Relaxed structures: NbVF6

Biaxial strain was applied to NbVF6 in the (001) plane. Positive strain is tensile. The atoms and the rest of the lattice relaxed, so that the only stress is the imposed one.

NbVF6 (I4/mmm), spin-polarized, relaxed in r2SCAN:
{"group": "I4/mmm", "cell": {"a": 5.708, "c": 7.97}, "sites": [["F", "4e", 0, 0, 0.2449], ["F", "8h", 0.2497, 0.2497, 0], ["Nb", "2a", 0, 0, 0], ["V", "2b", 0, 0, 0.5]]}

NbVF6 (I4/mmm), spin-polarized, relaxed in HSE06:
{"group": "I4/mmm", "cell": {"a": 5.731, "c": 8.051}, "sites": [["F", "4e", 0, 0, 0.2401], ["F", "8h", 0.2466, 0.2466, 0], ["Nb", "2a", 0, 0, 0], ["V", "2b", 0, 0, 0.5]]}

NbVF6 (I4/mmm), +1.5% biaxial strain in the (001) plane, spin-polarized, relaxed in PBEsol:
{"group": "I4/mmm", "cell": {"a": 5.727, "c": 7.897}, "sites": [["F", "4e", 0, 0, 0.2503], ["F", "8h", 0.2497, 0.2497, 0.5], ["Nb", "2a", 0, 0, 0], ["V", "2b", 0, 0, 0.5]]}

NbVF6 (I4/mmm), +1.5% biaxial strain in the (001) plane, spin-polarized, relaxed in r2SCAN:
{"group": "I4/mmm", "cell": {"a": 5.794, "c": 7.96}, "sites": [["F", "4e", 0, 0, 0.2447], ["F", "8h", 0.2483, 0.2483, 0], ["Nb", "2a", 0, 0, 0], ["V", "2b", 0, 0, 0.5]]}

NbVF6 (I4/mmm), +1.5% biaxial strain in the (001) plane, spin-polarized, relaxed in HSE06:
{"group": "I4/mmm", "cell": {"a": 5.817, "c": 8.037}, "sites": [["F", "4e", 0, 0, 0.2403], ["F", "8h", 0.2449, 0.2449, 0], ["Nb", "2a", 0, 0, 0], ["V", "2b", 0, 0, 0.5]]}

NbVF6 (I4/mmm), +3% biaxial strain in the (001) plane, spin-polarized, relaxed in PBEsol:
{"group": "I4/mmm", "cell": {"a": 5.812, "c": 7.883}, "sites": [["F", "4e", 0, 0, 0.2497], ["F", "8h", 0.249, 0.249, 0], ["Nb", "2a", 0, 0, 0], ["V", "2b", 0, 0, 0.5]]}

NbVF6 (I4/mmm), +3% biaxial strain in the (001) plane, spin-polarized, relaxed in r2SCAN:
{"group": "I4/mmm", "cell": {"a": 5.879, "c": 7.951}, "sites": [["F", "4e", 0, 0, 0.2446], ["F", "8h", 0.2466, 0.2466, 0], ["Nb", "2a", 0, 0, 0], ["V", "2b", 0, 0, 0.5]]}

NbVF6 (I4/mmm), +3% biaxial strain in the (001) plane, spin-polarized, relaxed in HSE06:
{"group": "I4/mmm", "cell": {"a": 5.903, "c": 8.023}, "sites": [["F", "4e", 0, 0, 0.2406], ["F", "8h", 0.243, 0.243, 0], ["Nb", "2a", 0, 0, 0], ["V", "2b", 0, 0, 0.5]]}

NbVF6 (I4/mmm), +4.5% biaxial strain in the (001) plane, spin-polarized, relaxed in PBEsol:
{"group": "I4/mmm", "cell": {"a": 5.896, "c": 7.872}, "sites": [["F", "4e", 0, 0, 0.2493], ["F", "8h", 0.2474, 0.2474, 0], ["Nb", "2a", 0, 0, 0], ["V", "2b", 0, 0, 0.5]]}

NbVF6 (I4/mmm), +4.5% biaxial strain in the (001) plane, spin-polarized, relaxed in r2SCAN:
{"group": "I4/mmm", "cell": {"a": 5.965, "c": 7.945}, "sites": [["F", "4e", 0, 0, 0.2445], ["F", "8h", 0.2445, 0.2445, 0], ["Nb", "2a", 0, 0, 0], ["V", "2b", 0, 0, 0.5]]}

NbVF6 (I4/mmm), +4.5% biaxial strain in the (001) plane, spin-polarized, relaxed in HSE06:
{"group": "I4/mmm", "cell": {"a": 5.989, "c": 8.01}, "sites": [["F", "4e", 0, 0, 0.241], ["F", "8h", 0.2408, 0.2408, 0], ["Nb", "2a", 0, 0, 0], ["V", "2b", 0, 0, 0.5]]}

NbVF6 (I4/mmm), +4.5% biaxial strain in the (001) plane, other dimensions held, spin-polarized, relaxed in PBEsol:
{"group": "I4/mmm", "cell": {"a": 5.896, "c": 7.915}, "sites": [["F", "4e", 0, 0, 0.2488], ["F", "8h", 0.2472, 0.2472, 0], ["Nb", "2a", 0, 0, 0], ["V", "2b", 0, 0, 0.5]]}

NbVF6 (I4/mmm), +4.5% biaxial strain in the (001) plane, other dimensions held, spin-polarized, relaxed in r2SCAN:
{"group": "I4/mmm", "cell": {"a": 5.965, "c": 7.97}, "sites": [["F", "4e", 0, 0, 0.2441], ["F", "8h", 0.2445, 0.2445, 0], ["Nb", "2a", 0, 0, 0], ["V", "2b", 0, 0, 0.5]]}

NbVF6 (I4/mmm), +4.5% biaxial strain in the (001) plane, other dimensions held, spin-polarized, relaxed in HSE06:
{"group": "I4/mmm", "cell": {"a": 5.989, "c": 8.051}, "sites": [["F", "4e", 0, 0, 0.2403], ["F", "8h", 0.2408, 0.2408, 0], ["Nb", "2a", 0, 0, 0], ["V", "2b", 0, 0, 0.5]]}
